Relaxed structures: Pnma Na2S5(110) on P63/mmc WSe2(0001)

1 cell of Na2S5(110) on 10 of WSe2(0001), with [001] along [1-100]; the film is strained by +1.5% and −0.4% in the plane and −0.1% along its normal. The learned potential PET-MAD placed the film on the substrate, for up to three pairs of terminations. DFT then relaxed up to 6 Å on each side of the interface, with the rest of the substrate held and the rest of the film rigid, and the same atoms of each slab alone.

The interface (24 Na, 60 S, 80 Se and 40 W atoms), relaxed in r2SCAN+rVV10:
204
Lattice="0 5.7146 0 -16.4966 0 0 0 0 60.48" pbc="T T F"
Se -14.841 0.946 7.089
Se -11.541 0.946 7.089
Se -8.242 0.946 7.089
Se -4.942 0.946 7.089
Se -1.643 0.946 7.089
Se -16.49 3.803 7.089
Se -13.191 3.803 7.089
Se -9.892 3.803 7.089
Se -6.592 3.803 7.089
Se -3.293 3.803 7.089
W -16.493 1.898 8.752
W -13.194 1.898 8.752
W -9.894 1.898 8.752
W -6.595 1.898 8.752
W -3.296 1.898 8.752
W -14.843 4.755 8.752
W -11.544 4.755 8.752
W -8.245 4.755 8.752
W -4.945 4.755 8.752
W -1.646 4.755 8.752
Se -14.843 0.945 10.413
Se -11.544 0.945 10.413
Se -8.245 0.945 10.413
Se -4.945 0.945 10.413
Se -1.646 0.945 10.413
Se -16.493 3.803 10.413
Se -13.193 3.803 10.413
Se -9.894 3.803 10.413
Se -6.595 3.803 10.413
Se -3.296 3.803 10.413
Se -13.197 1.905 13.729
Se -9.898 1.905 13.729
Se -6.599 1.905 13.729
Se -3.299 1.905 13.729
Se 0 1.905 13.729
Se -14.847 4.762 13.729
Se -11.548 4.762 13.729
Se -8.248 4.762 13.729
Se -4.949 4.762 13.729
Se -1.65 4.762 13.729
W -14.847 0.952 15.395
W -11.548 0.952 15.395
W -8.248 0.952 15.395
W -4.949 0.952 15.395
W -1.65 0.952 15.395
W -13.197 3.81 15.395
W -9.898 3.81 15.395
W -6.599 3.81 15.395
W -3.299 3.81 15.395
W 0 3.81 15.395
Se -13.197 1.905 17.061
Se -9.898 1.905 17.061
Se -6.599 1.905 17.061
Se -3.299 1.905 17.061
Se 0 1.905 17.061
Se -14.847 4.762 17.061
Se -11.548 4.762 17.061
Se -8.248 4.762 17.061
Se -4.949 4.762 17.061
Se -1.65 4.762 17.061
Se -14.847 0.952 20.271
Se -11.548 0.952 20.271
Se -8.248 0.952 20.271
Se -4.949 0.952 20.271
Se -1.65 0.952 20.271
Se -13.197 3.81 20.271
Se -9.898 3.81 20.271
Se -6.599 3.81 20.271
Se -3.299 3.81 20.271
Se 0 3.81 20.271
W -13.197 1.905 21.937
W -9.898 1.905 21.937
W -6.599 1.905 21.937
W -3.299 1.905 21.937
W 0 1.905 21.937
W -14.847 4.762 21.937
W -11.548 4.762 21.937
W -8.248 4.762 21.937
W -4.949 4.762 21.937
W -1.65 4.762 21.937
Se -14.847 0.952 23.603
Se -11.548 0.952 23.603
Se -8.248 0.952 23.603
Se -4.949 0.952 23.603
Se -1.65 0.952 23.603
Se -13.197 3.81 23.603
Se -9.898 3.81 23.603
Se -6.599 3.81 23.603
Se -3.299 3.81 23.603
Se 0 3.81 23.603
Se -0.009 1.894 26.84
Se -1.681 4.75 26.846
Se -13.191 1.89 26.883
Se -9.915 1.891 26.923
Se -6.654 1.897 26.909
Se -3.347 1.897 26.858
Se -14.847 4.742 26.858
Se -11.55 4.744 26.914
Se -8.283 4.747 26.933
Se -5.005 4.745 26.892
W -14.86 0.934 28.518
W -4.989 0.944 28.543
W -1.671 0.949 28.502
W -3.325 3.802 28.527
W -0.019 3.801 28.509
W -11.567 0.935 28.578
W -8.279 0.938 28.599
W -13.219 3.792 28.555
W -9.924 3.785 28.602
W -6.633 3.789 28.59
Se -13.239 1.886 30.221
Se -3.318 1.893 30.168
Se -0.009 1.894 30.153
Se -11.589 4.743 30.248
Se -14.884 4.751 30.198
Se -4.959 4.755 30.221
Se -1.664 4.767 30.167
Se -9.933 1.88 30.27
Se -6.618 1.884 30.255
Se -8.276 4.743 30.272
Na -3.285 0.259 32.724
S -1.382 2.782 32.83
S -0.739 0.948 33.525
S -8.6 2.875 33.639
S -4.698 2.575 33.757
S -2.85 3.525 34.069
Na -6.761 4.716 34.616
Na -14.91 1.785 34.839
S -8.581 1.292 34.941
S -10.46 0.375 34.988
S -4.713 0.965 35.068
S -12.601 2.9 35.768
S -0.053 4.059 35.833
Na -1.944 0.644 35.998
Na -9.817 3.592 36.35
S -11.588 1.261 36.503
S -15.525 5.594 36.746
S -7.036 3.775 37.221
S -1.19 3.101 37.288
S -3.057 4.006 37.361
Na -5.015 1.841 37.882
Na -13.097 4.761 37.903
S -6.843 5.368 38.531
S -2.899 5.66 38.581
S -8.68 0.61 38.661
S -14.744 2.566 39.116
Na -0.105 0.225 39.24
S -10.824 3.778 39.202
S -13.8 0.947 39.979
Na -7.955 3.092 39.957
S -9.842 5.351 40.09
S -1.276 2.5 40.635
S -5.209 2.824 40.598
S -15.92 3.462 40.562
Na -11.414 1.881 41.274
Na -3.165 4.73 41.266
S -1.122 0.926 41.949
S -5.048 1.239 41.9
S -6.905 0.279 41.99
S -12.994 4.116 42.444
Na -14.871 0.662 42.588
S -9.024 2.798 42.565
Na -6.21 3.519 43.302
S -11.999 5.682 43.331
S -8.072 1.188 43.431
S -14.14 3.143 43.883
S -3.413 3.813 43.953
S -16.007 4.037 44.011
Na -1.374 1.874 44.618
Na -9.623 4.732 44.616
S -3.238 5.418 45.237
S -15.816 5.66 45.273
S -5.1 0.61 45.353
S -11.164 2.566 45.809
Na -13.022 0.225 45.932
S -7.244 3.778 45.894
Na -4.375 3.092 46.65
S -10.22 0.947 46.672
S -6.263 5.351 46.782
S -14.193 2.5 47.327
S -1.629 2.824 47.29
S -12.34 3.462 47.255
Na -7.885 1.859 47.942
Na -16.069 4.707 47.955
S -13.999 0.872 48.569
S -1.467 1.207 48.562
S -3.325 0.274 48.659
S -5.486 2.756 49.196
S -9.432 4.056 49.245
Na -11.242 0.668 49.429
Na -2.683 3.51 49.943
S -8.468 5.692 50.017
S -4.506 1.191 50.108
S -10.626 3.186 50.713
S -16.412 3.869 50.749
S -12.539 4.053 50.691
Na -14.374 1.852 51.097
Na -6.156 4.682 51.07
S -12.605 5.603 51.997
S -1.683 0.685 52.062
S -16.294 5.452 52.08
S -3.882 3.894 52.53
Na -1.296 3.267 53.114
S -2.99 5.518 53.424

The strained slab of Pnma Na2S5(110) alone (24 Na and 60 S atoms), relaxed in r2SCAN+rVV10:
84
Lattice="0 5.7146 0 -16.4966 0 0 0 0 34.56" pbc="T T F"
S -1.619 2.656 6.778
Na -3.302 0.377 7.05
S -0.714 1.042 7.686
S -4.772 2.611 8.125
S -2.897 3.551 8.143
S -8.488 2.786 8.194
Na -14.898 1.822 9.131
Na -6.766 4.752 9.113
S -4.653 1.008 9.439
S -10.432 0.355 9.514
S -8.546 1.265 9.555
S -0.078 4.063 10.109
S -12.619 2.869 10.186
Na -1.889 0.666 10.267
Na -9.816 3.567 10.781
S -11.622 1.245 10.977
S -15.583 5.624 11.022
S -1.236 3.125 11.556
S -3.093 4.057 11.624
S -7.025 3.784 11.662
Na -5.003 1.865 12.252
Na -13.151 4.763 12.252
S -6.863 5.415 12.927
S -2.948 5.661 12.916
S -8.728 0.612 12.995
S -14.793 2.568 13.451
S -10.873 3.78 13.536
Na -0.154 0.227 13.575
S -13.849 0.949 14.314
Na -8.004 3.094 14.292
S -9.891 5.353 14.424
S -5.258 2.826 14.932
S -15.969 3.464 14.897
S -1.325 2.502 14.97
Na -11.462 1.883 15.608
Na -3.214 4.732 15.601
S -5.097 1.241 16.235
S -6.954 0.281 16.324
S -1.171 0.928 16.284
S -13.043 4.118 16.778
Na -14.92 0.663 16.923
S -9.073 2.799 16.9
Na -6.259 3.521 17.636
S -12.048 5.683 17.665
S -8.121 1.19 17.766
S -14.189 3.145 18.217
S -3.462 3.815 18.288
S -16.056 4.039 18.345
Na -1.422 1.876 18.953
Na -9.672 4.734 18.951
S -3.287 5.42 19.572
S -15.865 5.661 19.608
S -5.149 0.612 19.687
S -11.213 2.568 20.143
S -7.293 3.78 20.229
Na -13.071 0.227 20.267
S -10.269 0.949 21.006
Na -4.424 3.094 20.984
S -6.311 5.353 21.116
S -1.678 2.826 21.625
S -12.389 3.464 21.589
S -14.242 2.502 21.662
Na -7.934 1.861 22.276
Na -16.118 4.708 22.29
S -14.048 0.874 22.904
S -1.515 1.209 22.896
S -3.374 0.275 22.993
S -5.534 2.758 23.53
S -9.48 4.058 23.579
Na -11.29 0.67 23.763
Na -2.732 3.512 24.277
S -4.555 1.193 24.443
S -8.517 5.694 24.351
S -10.675 3.188 25.048
S -12.588 4.055 25.025
S -16.46 3.871 25.084
Na -14.423 1.854 25.432
Na -6.205 4.684 25.405
S -12.654 5.605 26.332
S -1.732 0.687 26.396
S -16.343 5.454 26.414
S -3.931 3.896 26.865
Na -1.345 3.269 27.449
S -3.039 5.52 27.759
